Relaxed structures from a DFT study of W at the (11-23)[1-100] symmetric tilt grain boundary in hcp Ru

They can include metastable forms and reference structures, such as a clean host or a free molecule. Learned potentials proposed many of the starting structures, and made any amorphous part.

A periodic cell (Ru155W), relaxed in r2SCAN with the first 21 atoms held:
156
Lattice="7.0255 -5.8839 0 7.0255 5.8839 0 0 0 26.038" pbc="T T T"
Ru 4.684 -3.165 0
Ru 9.367 -3.165 0
Ru 7.025 2.719 0
Ru 1.209 0.243 0.578
Ru 5.892 0.243 0.578
Ru 10.576 0.243 0.578
Ru 6.915 -2.147 1.208
Ru 4.573 3.737 1.208
Ru 9.257 3.737 1.208
Ru 6.079 -4.632 1.687
Ru 3.737 1.252 1.687
Ru 8.42 1.252 1.687
Ru 7.972 -4.632 24.351
Ru 5.631 1.252 24.351
Ru 10.314 1.252 24.351
Ru 7.135 -2.147 24.83
Ru 4.794 3.737 24.83
Ru 9.478 3.737 24.83
Ru 3.475 0.243 25.46
Ru 8.159 0.243 25.46
Ru 12.842 0.243 25.46
Ru 4.517 -1.293 2.032
Ru 9.201 -1.292 2.03
Ru 6.858 4.593 2.033
Ru 8.399 -3.757 2.557
Ru 6.057 2.126 2.558
Ru 10.742 2.126 2.559
Ru 2.166 -0.332 3.077
Ru 6.849 -0.331 3.079
Ru 11.534 -0.332 3.076
Ru 6.061 -2.787 3.595
Ru 3.717 3.099 3.595
Ru 8.402 3.096 3.6
Ru 6.859 -5.279 4.078
Ru 4.514 0.61 4.077
Ru 9.198 0.608 4.08
Ru 3.723 -1.878 4.539
Ru 8.401 -1.875 4.535
Ru 6.065 4.006 4.539
Ru 2.159 1.541 5.032
Ru 6.847 1.537 5.031
Ru 11.527 1.539 5.032
Ru 1.385 -0.934 5.524
Ru 6.069 -0.929 5.519
Ru 10.757 -0.925 5.523
Ru 6.85 -3.406 6.02
Ru 4.508 2.48 6.018
Ru 9.191 2.475 6.016
Ru 3.718 0.001 6.509
Ru 8.402 -0.007 6.519
Ru 13.086 -0.002 6.51
Ru 4.508 -2.479 6.998
Ru 9.197 -2.482 6.995
Ru 6.849 3.402 7
Ru 1.373 0.913 7.482
Ru 6.071 0.929 7.481
Ru 10.746 0.923 7.48
Ru 2.157 -1.547 7.986
Ru 6.836 -1.549 7.983
Ru 11.519 -1.548 7.987
Ru 6.053 -4.027 8.471
Ru 3.734 1.867 8.487
Ru 8.397 1.877 8.472
Ru 4.514 -0.614 8.943
Ru 9.198 -0.597 8.948
Ru 6.855 5.268 8.945
Ru 3.713 -3.101 9.422
W 8.391 -3.104 9.432
Ru 6.05 2.783 9.429
Ru 2.162 0.305 9.932
Ru 6.844 0.323 9.931
Ru 11.529 0.322 9.938
Ru 6.045 -2.126 10.476
Ru 10.743 -2.139 10.469
Ru 8.39 3.74 10.467
Ru 6.84 -4.609 11.003
Ru 4.507 1.276 10.999
Ru 9.199 1.285 10.983
Ru 3.715 -1.259 11.347
Ru 8.386 -1.243 11.349
Ru 6.071 4.623 11.344
Ru 9.248 -3.75 11.827
Ru 4.558 -3.74 11.812
Ru 6.912 2.135 11.816
Ru 1.215 -0.263 12.423
Ru 5.909 -0.274 12.414
Ru 10.574 -0.253 12.437
Ru 7.025 -2.752 13.025
Ru 4.684 3.149 13.03
Ru 9.363 3.146 13.025
Ru 8.143 -0.259 13.642
Ru 12.835 -0.256 13.617
Ru 3.475 -0.245 13.61
Ru 4.794 -3.738 14.229
Ru 7.132 2.148 14.232
Ru 9.491 -3.728 14.25
Ru 5.641 -1.25 14.703
Ru 10.325 -1.246 14.71
Ru 7.98 4.633 14.704
Ru 7.196 -4.596 15.055
Ru 4.85 1.293 15.064
Ru 9.536 1.291 15.058
Ru 3.313 -2.127 15.583
Ru 7.995 -2.129 15.588
Ru 5.654 3.757 15.586
Ru 2.518 0.33 16.107
Ru 7.204 0.329 16.108
Ru 11.888 0.332 16.108
Ru 5.651 -3.095 16.616
Ru 10.334 -3.097 16.623
Ru 7.992 2.788 16.618
Ru 4.852 -0.609 17.101
Ru 9.535 -0.606 17.104
Ru 7.194 5.276 17.101
Ru 7.985 -4.012 17.566
Ru 5.645 1.873 17.567
Ru 10.328 1.873 17.563
Ru 2.523 -1.544 18.057
Ru 7.207 -1.543 18.058
Ru 11.891 -1.542 18.058
Ru 3.298 0.926 18.553
Ru 7.981 0.928 18.554
Ru 12.665 0.927 18.553
Ru 4.857 -2.479 19.041
Ru 9.54 -2.479 19.044
Ru 7.199 3.405 19.042
Ru 0.963 0.001 19.532
Ru 5.647 0.001 19.532
Ru 10.331 0.001 19.533
Ru 7.197 -3.405 20.022
Ru 4.855 2.479 20.022
Ru 9.54 2.48 20.022
Ru 3.298 -0.928 20.511
Ru 7.981 -0.926 20.512
Ru 12.665 -0.927 20.512
Ru 2.523 1.543 21.008
Ru 7.207 1.543 21.008
Ru 11.89 1.543 21.007
Ru 5.644 -1.873 21.5
Ru 10.328 -1.872 21.5
Ru 7.986 4.011 21.5
Ru 7.193 -5.276 21.961
Ru 4.851 0.609 21.961
Ru 9.534 0.609 21.961
Ru 7.991 -2.784 22.444
Ru 5.649 3.099 22.444
Ru 10.333 3.099 22.444
Ru 2.519 -0.331 22.959
Ru 7.203 -0.331 22.959
Ru 11.887 -0.331 22.959
Ru 5.652 -3.757 23.48
Ru 3.31 2.127 23.48
Ru 7.994 2.127 23.481
Ru 4.851 -1.292 24.009
Ru 9.535 -1.292 24.009
Ru 7.193 4.592 24.009

A slab (Ru155W, net moment 1.5 μB), relaxed in r2SCAN with the first 21 atoms held:
156
Lattice="7.0255 -5.8839 0 7.0255 5.8839 0 0 0 37.92" pbc="T T F"
Ru 7.97 -4.627 17.519
Ru 5.629 1.257 17.519
Ru 10.313 1.257 17.519
Ru 7.13 -2.144 17.993
Ru 4.789 3.74 17.993
Ru 9.473 3.74 17.993
Ru 3.472 0.247 18.628
Ru 8.156 0.247 18.628
Ru 12.84 0.247 18.628
Ru 4.683 -3.158 19.201
Ru 9.366 -3.158 19.201
Ru 7.024 2.726 19.201
Ru 1.205 0.25 19.782
Ru 5.889 0.25 19.782
Ru 10.573 0.25 19.782
Ru 6.915 -2.14 20.409
Ru 4.573 3.744 20.409
Ru 9.257 3.744 20.409
Ru 6.074 -4.626 20.891
Ru 3.732 1.258 20.891
Ru 8.415 1.258 20.891
Ru 7.197 -2.757 6.491
Ru 4.855 3.127 6.491
Ru 9.539 3.127 6.491
Ru 3.278 -0.302 6.943
Ru 7.962 -0.302 6.943
Ru 12.645 -0.302 6.943
Ru 4.871 -3.678 7.36
Ru 9.554 -3.678 7.36
Ru 7.213 2.206 7.36
Ru 5.604 -1.213 7.781
Ru 10.288 -1.213 7.781
Ru 7.946 4.671 7.781
Ru 7.219 -4.616 8.257
Ru 4.878 1.268 8.257
Ru 9.561 1.268 8.257
Ru 3.307 -2.156 8.791
Ru 7.99 -2.156 8.791
Ru 5.649 3.727 8.791
Ru 2.5 0.327 9.254
Ru 7.184 0.327 9.254
Ru 11.867 0.327 9.254
Ru 5.635 -3.075 9.743
Ru 10.319 -3.075 9.743
Ru 7.977 2.809 9.743
Ru 4.867 -0.603 10.242
Ru 9.55 -0.603 10.242
Ru 7.209 5.281 10.242
Ru 7.973 -4.014 10.745
Ru 5.631 1.87 10.745
Ru 10.315 1.87 10.745
Ru 2.511 -1.544 11.229
Ru 7.194 -1.544 11.229
Ru 11.878 -1.544 11.229
Ru 3.299 0.928 11.701
Ru 7.982 0.928 11.701
Ru 12.666 0.928 11.702
Ru 4.856 -2.476 12.199
Ru 9.539 -2.476 12.199
Ru 7.197 3.408 12.199
Ru 0.956 0.012 12.697
Ru 5.64 0.013 12.697
Ru 10.324 0.012 12.697
Ru 7.192 -3.4 13.188
Ru 4.85 2.484 13.188
Ru 9.534 2.484 13.188
Ru 3.294 -0.925 13.672
Ru 7.978 -0.926 13.672
Ru 12.661 -0.925 13.672
Ru 2.52 1.545 14.162
Ru 7.204 1.545 14.162
Ru 11.887 1.545 14.162
Ru 5.639 -1.873 14.659
Ru 10.322 -1.873 14.659
Ru 7.98 4.011 14.659
Ru 7.189 -5.273 15.127
Ru 4.847 0.611 15.127
Ru 9.531 0.611 15.127
Ru 7.988 -2.779 15.607
Ru 5.646 3.105 15.607
Ru 10.33 3.105 15.607
Ru 2.513 -0.327 16.122
Ru 7.196 -0.326 16.123
Ru 11.88 -0.327 16.122
Ru 5.647 -3.752 16.642
Ru 3.305 2.131 16.642
Ru 7.989 2.132 16.642
Ru 4.848 -1.285 17.171
Ru 9.532 -1.286 17.17
Ru 7.19 4.598 17.171
Ru 4.514 -1.284 21.235
Ru 9.198 -1.284 21.232
Ru 6.856 4.601 21.237
Ru 8.397 -3.75 21.765
Ru 6.053 2.134 21.765
Ru 10.739 2.134 21.766
Ru 2.165 -0.324 22.283
Ru 6.848 -0.322 22.284
Ru 11.534 -0.323 22.282
Ru 6.061 -2.778 22.799
Ru 3.718 3.107 22.797
Ru 8.403 3.104 22.803
Ru 6.857 -5.276 23.285
Ru 4.513 0.612 23.283
Ru 9.198 0.612 23.286
Ru 3.724 -1.869 23.747
Ru 8.402 -1.867 23.741
Ru 6.066 4.013 23.748
Ru 6.847 1.547 24.238
Ru 11.527 1.547 24.241
Ru 2.16 1.552 24.239
Ru 1.386 -0.921 24.73
Ru 6.069 -0.918 24.721
Ru 10.756 -0.916 24.728
Ru 6.854 -3.392 25.224
Ru 4.509 2.494 25.219
Ru 9.192 2.489 25.219
Ru 3.725 0.009 25.717
Ru 8.408 0.001 25.73
Ru 13.091 0.006 25.722
Ru 4.511 -2.476 26.213
Ru 9.2 -2.47 26.208
Ru 6.854 3.407 26.215
Ru 1.371 0.925 26.687
Ru 6.072 0.939 26.685
Ru 10.747 0.933 26.684
Ru 2.163 -1.533 27.18
Ru 6.84 -1.53 27.178
Ru 11.524 -1.536 27.179
Ru 6.076 -4.015 27.673
Ru 3.745 1.878 27.686
Ru 8.416 1.884 27.674
Ru 4.507 -0.596 28.175
Ru 9.192 -0.587 28.186
Ru 6.847 5.286 28.178
Ru 3.72 -3.071 28.665
W 8.405 -3.074 28.697
Ru 6.054 2.804 28.664
Ru 2.183 0.311 29.13
Ru 6.866 0.319 29.129
Ru 11.551 0.321 29.132
Ru 6.072 -2.122 29.67
Ru 10.799 -2.145 29.669
Ru 8.431 3.734 29.676
Ru 4.481 1.257 30.14
Ru 9.17 1.271 30.134
Ru 6.813 -4.635 30.161
Ru 3.741 -1.203 30.572
Ru 8.414 -1.177 30.598
Ru 6.087 4.68 30.57
Ru 4.487 -3.709 30.984
Ru 9.173 -3.701 30.99
Ru 6.83 2.175 30.979
Ru 1.395 -0.282 31.433
Ru 6.075 -0.278 31.438
Ru 10.766 -0.277 31.435

A slab (Ru155W, net moment 0.9 μB), relaxed in r2SCAN with the first 21 atoms held:
156
Lattice="7.0255 -5.8839 0 7.0255 5.8839 0 0 0 37.92" pbc="T T F"
Ru 7.97 -4.627 17.519
Ru 5.629 1.257 17.519
Ru 10.313 1.257 17.519
Ru 7.13 -2.144 17.993
Ru 4.789 3.74 17.993
Ru 9.473 3.74 17.993
Ru 3.472 0.247 18.628
Ru 8.156 0.247 18.628
Ru 12.84 0.247 18.628
Ru 4.683 -3.158 19.201
Ru 9.366 -3.158 19.201
Ru 7.024 2.726 19.201
Ru 1.205 0.25 19.782
Ru 5.889 0.25 19.782
Ru 10.573 0.25 19.782
Ru 6.915 -2.14 20.409
Ru 4.573 3.744 20.409
Ru 9.257 3.744 20.409
Ru 6.074 -4.626 20.891
Ru 3.732 1.258 20.891
Ru 8.415 1.258 20.891
Ru 7.197 -2.757 6.491
Ru 4.855 3.127 6.491
Ru 9.539 3.127 6.491
Ru 3.278 -0.302 6.943
Ru 7.962 -0.302 6.943
Ru 12.645 -0.302 6.943
Ru 4.871 -3.678 7.36
Ru 9.554 -3.678 7.36
Ru 7.213 2.206 7.36
Ru 5.604 -1.213 7.781
Ru 10.288 -1.213 7.781
Ru 7.946 4.671 7.781
Ru 7.219 -4.616 8.257
Ru 4.878 1.268 8.257
Ru 9.561 1.268 8.257
Ru 3.307 -2.157 8.791
Ru 7.99 -2.157 8.791
Ru 5.649 3.727 8.791
Ru 2.5 0.327 9.254
Ru 7.184 0.327 9.254
Ru 11.867 0.327 9.254
Ru 5.635 -3.075 9.743
Ru 10.319 -3.075 9.743
Ru 7.977 2.809 9.743
Ru 4.867 -0.603 10.242
Ru 9.55 -0.603 10.242
Ru 7.208 5.281 10.242
Ru 7.973 -4.014 10.745
Ru 5.631 1.87 10.745
Ru 10.315 1.87 10.745
Ru 2.511 -1.544 11.229
Ru 7.194 -1.544 11.229
Ru 11.878 -1.544 11.229
Ru 3.299 0.928 11.701
Ru 7.982 0.928 11.701
Ru 12.666 0.928 11.701
Ru 4.856 -2.476 12.199
Ru 9.539 -2.476 12.199
Ru 7.197 3.408 12.199
Ru 0.956 0.012 12.697
Ru 5.64 0.012 12.697
Ru 10.323 0.012 12.697
Ru 7.192 -3.4 13.188
Ru 4.85 2.484 13.188
Ru 9.534 2.484 13.188
Ru 3.294 -0.926 13.672
Ru 7.978 -0.926 13.672
Ru 12.661 -0.926 13.672
Ru 2.52 1.545 14.162
Ru 7.204 1.545 14.162
Ru 11.887 1.545 14.162
Ru 5.639 -1.873 14.659
Ru 10.322 -1.873 14.659
Ru 7.981 4.011 14.659
Ru 7.189 -5.273 15.127
Ru 4.847 0.611 15.127
Ru 9.531 0.611 15.127
Ru 7.988 -2.779 15.607
Ru 5.646 3.104 15.607
Ru 10.33 3.105 15.607
Ru 2.513 -0.327 16.122
Ru 7.196 -0.327 16.122
Ru 11.88 -0.327 16.122
Ru 5.647 -3.752 16.642
Ru 3.306 2.131 16.642
Ru 7.989 2.131 16.642
Ru 4.848 -1.286 17.17
Ru 9.532 -1.286 17.17
Ru 7.19 4.598 17.17
Ru 4.514 -1.284 21.236
Ru 9.199 -1.286 21.235
Ru 6.856 4.6 21.236
Ru 8.396 -3.751 21.763
Ru 6.054 2.133 21.764
Ru 10.737 2.133 21.765
Ru 2.165 -0.324 22.285
Ru 6.848 -0.325 22.286
Ru 11.533 -0.325 22.285
Ru 6.059 -2.777 22.795
Ru 3.718 3.107 22.797
Ru 8.402 3.106 22.795
Ru 6.857 -5.273 23.284
Ru 4.515 0.609 23.285
Ru 9.198 0.61 23.288
Ru 8.408 -1.869 23.75
Ru 6.068 4.016 23.749
Ru 3.723 -1.87 23.75
Ru 6.845 1.549 24.237
Ru 11.528 1.548 24.238
Ru 2.166 1.55 24.234
Ru 1.384 -0.917 24.732
Ru 6.068 -0.921 24.733
Ru 10.749 -0.921 24.732
Ru 6.847 -3.39 25.215
Ru 4.51 2.49 25.211
Ru 9.193 2.486 25.217
Ru 3.722 0.009 25.719
Ru 8.41 0.005 25.718
Ru 13.092 0.008 25.718
Ru 4.51 -2.477 26.218
Ru 9.195 -2.48 26.223
Ru 6.851 3.408 26.215
Ru 1.375 0.939 26.681
Ru 6.063 0.929 26.69
Ru 10.748 0.93 26.689
Ru 2.167 -1.543 27.177
Ru 6.846 -1.537 27.17
Ru 11.52 -1.531 27.174
Ru 6.084 -4.007 27.68
Ru 3.743 1.88 27.684
Ru 8.415 1.878 27.678
Ru 4.511 -0.607 28.178
Ru 9.193 -0.591 28.173
Ru 6.84 5.284 28.186
Ru 3.712 -3.071 28.662
Ru 8.393 -3.061 28.671
Ru 6.057 2.801 28.672
W 2.176 0.324 29.138
Ru 6.861 0.319 29.125
Ru 11.545 0.325 29.127
Ru 6.087 -2.146 29.672
Ru 10.771 -2.137 29.663
Ru 8.418 3.736 29.683
Ru 9.167 1.261 30.145
Ru 6.813 -4.634 30.159
Ru 4.474 1.282 30.168
Ru 3.739 -1.212 30.586
Ru 8.419 -1.191 30.562
Ru 6.079 4.673 30.56
Ru 4.476 -3.719 30.972
Ru 9.184 -3.71 30.996
Ru 6.844 2.145 30.989
Ru 1.398 -0.268 31.437
Ru 6.078 -0.277 31.432
Ru 10.753 -0.281 31.43

A slab (Ru155W, net moment 1.2 μB), relaxed in r2SCAN with the first 21 atoms held:
156
Lattice="7.0255 -5.8839 0 7.0255 5.8839 0 0 0 37.92" pbc="T T F"
Ru 7.97 -4.627 17.519
Ru 5.629 1.257 17.519
Ru 10.313 1.257 17.519
Ru 7.13 -2.144 17.993
Ru 4.789 3.74 17.993
Ru 9.473 3.74 17.993
Ru 3.472 0.247 18.628
Ru 8.156 0.247 18.628
Ru 12.84 0.247 18.628
Ru 4.683 -3.158 19.201
Ru 9.366 -3.158 19.201
Ru 7.024 2.726 19.201
Ru 1.205 0.25 19.782
Ru 5.889 0.25 19.782
Ru 10.573 0.25 19.782
Ru 6.915 -2.14 20.409
Ru 4.573 3.744 20.409
Ru 9.257 3.744 20.409
Ru 6.074 -4.626 20.891
Ru 3.732 1.258 20.891
Ru 8.415 1.258 20.891
Ru 7.202 -2.7 6.46
Ru 4.862 3.131 6.491
Ru 9.526 3.105 6.49
Ru 3.308 -0.337 6.902
Ru 7.98 -0.307 6.904
Ru 12.65 -0.314 6.943
Ru 4.867 -3.666 7.344
Ru 9.57 -3.672 7.371
Ru 7.208 2.193 7.363
W 5.595 -1.216 7.742
Ru 10.293 -1.216 7.785
Ru 7.94 4.659 7.772
Ru 7.219 -4.608 8.235
Ru 4.86 1.292 8.268
Ru 9.556 1.272 8.271
Ru 3.286 -2.159 8.787
Ru 7.991 -2.165 8.794
Ru 5.657 3.734 8.796
Ru 2.511 0.321 9.231
Ru 7.197 0.328 9.251
Ru 11.865 0.323 9.256
Ru 5.647 -3.091 9.741
Ru 10.315 -3.075 9.747
Ru 7.972 2.816 9.75
Ru 4.868 -0.611 10.235
Ru 9.547 -0.599 10.244
Ru 7.211 5.282 10.236
Ru 7.974 -4.01 10.736
Ru 5.634 1.861 10.741
Ru 10.316 1.872 10.748
Ru 2.512 -1.54 11.229
Ru 7.19 -1.544 11.227
Ru 11.88 -1.547 11.229
Ru 3.292 0.936 11.706
Ru 7.98 0.927 11.709
Ru 12.666 0.92 11.709
Ru 4.859 -2.476 12.194
Ru 9.539 -2.479 12.198
Ru 7.195 3.409 12.198
Ru 0.958 0.011 12.696
Ru 5.642 0.015 12.7
Ru 10.323 0.009 12.698
Ru 7.193 -3.403 13.186
Ru 4.851 2.482 13.183
Ru 9.537 2.486 13.187
Ru 3.296 -0.924 13.671
Ru 7.976 -0.926 13.672
Ru 12.66 -0.925 13.667
Ru 2.52 1.545 14.164
Ru 7.203 1.544 14.161
Ru 11.886 1.546 14.166
Ru 5.639 -1.874 14.659
Ru 10.322 -1.873 14.658
Ru 7.98 4.01 14.658
Ru 7.188 -5.271 15.127
Ru 4.847 0.611 15.129
Ru 9.53 0.611 15.128
Ru 7.988 -2.779 15.605
Ru 5.647 3.104 15.608
Ru 10.328 3.105 15.605
Ru 2.513 -0.326 16.122
Ru 7.196 -0.328 16.122
Ru 11.881 -0.326 16.12
Ru 5.648 -3.752 16.642
Ru 3.306 2.131 16.642
Ru 7.989 2.132 16.642
Ru 4.848 -1.285 17.17
Ru 9.531 -1.285 17.17
Ru 7.189 4.598 17.17
Ru 4.514 -1.284 21.236
Ru 9.198 -1.284 21.236
Ru 6.855 4.6 21.236
Ru 8.397 -3.751 21.764
Ru 6.054 2.133 21.764
Ru 10.738 2.133 21.764
Ru 2.165 -0.325 22.285
Ru 6.849 -0.325 22.285
Ru 11.533 -0.325 22.285
Ru 6.061 -2.779 22.797
Ru 3.719 3.105 22.797
Ru 8.402 3.105 22.797
Ru 6.857 -5.274 23.284
Ru 4.515 0.61 23.284
Ru 9.198 0.61 23.284
Ru 3.724 -1.869 23.748
Ru 8.408 -1.869 23.748
Ru 6.066 4.015 23.748
Ru 2.16 1.55 24.238
Ru 6.844 1.55 24.238
Ru 11.527 1.55 24.238
Ru 1.385 -0.917 24.731
Ru 6.068 -0.917 24.731
Ru 10.752 -0.917 24.731
Ru 6.853 -3.392 25.218
Ru 4.511 2.492 25.218
Ru 9.194 2.492 25.218
Ru 3.724 0.007 25.717
Ru 8.407 0.007 25.717
Ru 13.091 0.007 25.717
Ru 4.51 -2.477 26.213
Ru 9.194 -2.477 26.213
Ru 6.852 3.407 26.213
Ru 1.381 0.932 26.687
Ru 6.065 0.932 26.687
Ru 10.748 0.932 26.687
Ru 2.16 -1.534 27.176
Ru 6.843 -1.534 27.176
Ru 11.527 -1.534 27.176
Ru 6.079 -4.006 27.674
Ru 3.737 1.878 27.674
Ru 8.421 1.878 27.674
Ru 4.506 -0.597 28.173
Ru 9.189 -0.597 28.173
Ru 6.848 5.287 28.173
Ru 3.713 -3.075 28.661
Ru 8.397 -3.075 28.661
Ru 6.055 2.809 28.661
Ru 2.178 0.325 29.123
Ru 6.861 0.325 29.123
Ru 11.545 0.325 29.123
Ru 6.091 -2.137 29.664
Ru 10.775 -2.137 29.664
Ru 8.433 3.747 29.664
Ru 6.817 -4.616 30.136
Ru 4.475 1.268 30.136
Ru 9.159 1.268 30.136
Ru 3.74 -1.195 30.556
Ru 8.424 -1.195 30.556
Ru 6.082 4.689 30.556
Ru 4.489 -3.706 30.973
Ru 9.173 -3.706 30.973
Ru 6.831 2.178 30.973
Ru 1.385 -0.274 31.426
Ru 6.068 -0.274 31.426
Ru 10.752 -0.274 31.426

A slab (Ru155W, net moment 1.2 μB), relaxed in r2SCAN with the first 21 atoms held:
156
Lattice="7.0255 -5.8839 0 7.0255 5.8839 0 0 0 37.92" pbc="T T F"
Ru 7.97 -4.627 17.519
Ru 5.629 1.257 17.519
Ru 10.313 1.257 17.519
Ru 7.13 -2.144 17.993
Ru 4.789 3.74 17.993
Ru 9.473 3.74 17.993
Ru 3.472 0.247 18.628
Ru 8.156 0.247 18.628
Ru 12.84 0.247 18.628
Ru 4.683 -3.158 19.201
Ru 9.366 -3.158 19.201
Ru 7.024 2.726 19.201
Ru 1.205 0.25 19.782
Ru 5.889 0.25 19.782
Ru 10.573 0.25 19.782
Ru 6.915 -2.14 20.409
Ru 4.573 3.744 20.409
Ru 9.257 3.744 20.409
Ru 6.074 -4.626 20.891
Ru 3.732 1.258 20.891
Ru 8.415 1.258 20.891
Ru 4.851 3.121 6.49
Ru 9.529 3.113 6.493
W 7.238 -2.675 6.552
Ru 3.269 -0.295 6.936
Ru 8.016 -0.32 6.878
Ru 12.636 -0.319 6.938
Ru 4.864 -3.704 7.341
Ru 9.553 -3.675 7.333
Ru 7.217 2.212 7.36
Ru 5.591 -1.225 7.783
Ru 10.283 -1.209 7.77
Ru 7.95 4.67 7.772
Ru 7.205 -4.625 8.231
Ru 4.896 1.263 8.258
Ru 9.554 1.286 8.287
Ru 7.989 -2.154 8.813
Ru 3.31 -2.145 8.786
Ru 5.647 3.717 8.797
Ru 2.499 0.332 9.247
Ru 7.189 0.327 9.231
Ru 11.865 0.318 9.252
Ru 5.629 -3.086 9.737
Ru 10.32 -3.073 9.741
Ru 7.974 2.81 9.741
Ru 4.873 -0.604 10.25
Ru 9.558 -0.594 10.246
Ru 7.205 5.278 10.242
Ru 7.97 -4.012 10.742
Ru 5.634 1.867 10.744
Ru 10.318 1.873 10.75
Ru 2.513 -1.544 11.226
Ru 7.184 -1.537 11.24
Ru 11.876 -1.548 11.228
Ru 3.295 0.93 11.699
Ru 7.98 0.931 11.699
Ru 12.668 0.925 11.702
Ru 4.857 -2.475 12.199
Ru 9.539 -2.476 12.196
Ru 7.199 3.41 12.191
Ru 0.956 0.009 12.697
Ru 5.639 0.015 12.7
Ru 10.325 0.013 12.702
Ru 7.193 -3.398 13.188
Ru 4.85 2.482 13.187
Ru 9.535 2.483 13.183
Ru 3.294 -0.925 13.672
Ru 7.979 -0.925 13.674
Ru 12.662 -0.924 13.672
Ru 2.521 1.546 14.16
Ru 7.203 1.545 14.164
Ru 11.888 1.546 14.162
Ru 5.639 -1.873 14.66
Ru 10.322 -1.873 14.659
Ru 7.98 4.011 14.657
Ru 7.19 -5.271 15.129
Ru 4.846 0.613 15.128
Ru 9.531 0.612 15.128
Ru 7.988 -2.78 15.605
Ru 5.646 3.104 15.607
Ru 10.33 3.106 15.606
Ru 2.512 -0.326 16.122
Ru 7.197 -0.326 16.123
Ru 11.88 -0.327 16.123
Ru 5.647 -3.753 16.641
Ru 3.305 2.131 16.642
Ru 7.989 2.132 16.642
Ru 4.848 -1.286 17.171
Ru 9.532 -1.286 17.17
Ru 7.191 4.599 17.171
Ru 4.514 -1.284 21.236
Ru 9.197 -1.284 21.236
Ru 6.855 4.6 21.235
Ru 8.396 -3.751 21.764
Ru 6.054 2.133 21.764
Ru 10.738 2.133 21.764
Ru 2.165 -0.325 22.285
Ru 6.849 -0.325 22.285
Ru 11.532 -0.325 22.285
Ru 6.061 -2.779 22.797
Ru 3.718 3.105 22.797
Ru 8.402 3.105 22.797
Ru 6.857 -5.274 23.284
Ru 4.515 0.61 23.284
Ru 9.198 0.61 23.284
Ru 3.724 -1.869 23.748
Ru 8.408 -1.869 23.748
Ru 6.066 4.015 23.748
Ru 2.16 1.55 24.238
Ru 6.844 1.55 24.238
Ru 11.527 1.55 24.238
Ru 1.384 -0.917 24.731
Ru 6.068 -0.917 24.731
Ru 10.752 -0.917 24.731
Ru 6.853 -3.392 25.218
Ru 4.511 2.492 25.218
Ru 9.194 2.492 25.218
Ru 3.724 0.007 25.717
Ru 8.407 0.007 25.717
Ru 13.091 0.007 25.717
Ru 4.51 -2.477 26.213
Ru 9.194 -2.477 26.213
Ru 6.852 3.407 26.213
Ru 1.381 0.932 26.687
Ru 6.065 0.932 26.687
Ru 10.748 0.932 26.687
Ru 2.16 -1.534 27.176
Ru 6.843 -1.534 27.176
Ru 11.527 -1.534 27.176
Ru 6.079 -4.006 27.674
Ru 3.737 1.878 27.674
Ru 8.421 1.878 27.674
Ru 4.506 -0.596 28.173
Ru 9.189 -0.596 28.173
Ru 6.848 5.287 28.173
Ru 3.713 -3.075 28.661
Ru 8.397 -3.075 28.661
Ru 6.055 2.809 28.661
Ru 2.178 0.325 29.123
Ru 6.861 0.325 29.123
Ru 11.545 0.325 29.123
Ru 6.091 -2.137 29.664
Ru 10.775 -2.137 29.664
Ru 8.433 3.747 29.664
Ru 6.817 -4.616 30.136
Ru 4.475 1.268 30.136
Ru 9.158 1.268 30.136
Ru 3.74 -1.195 30.556
Ru 8.424 -1.195 30.556
Ru 6.082 4.689 30.556
Ru 4.489 -3.706 30.973
Ru 9.173 -3.706 30.973
Ru 6.831 2.178 30.973
Ru 1.385 -0.274 31.426
Ru 6.068 -0.274 31.426
Ru 10.752 -0.274 31.426
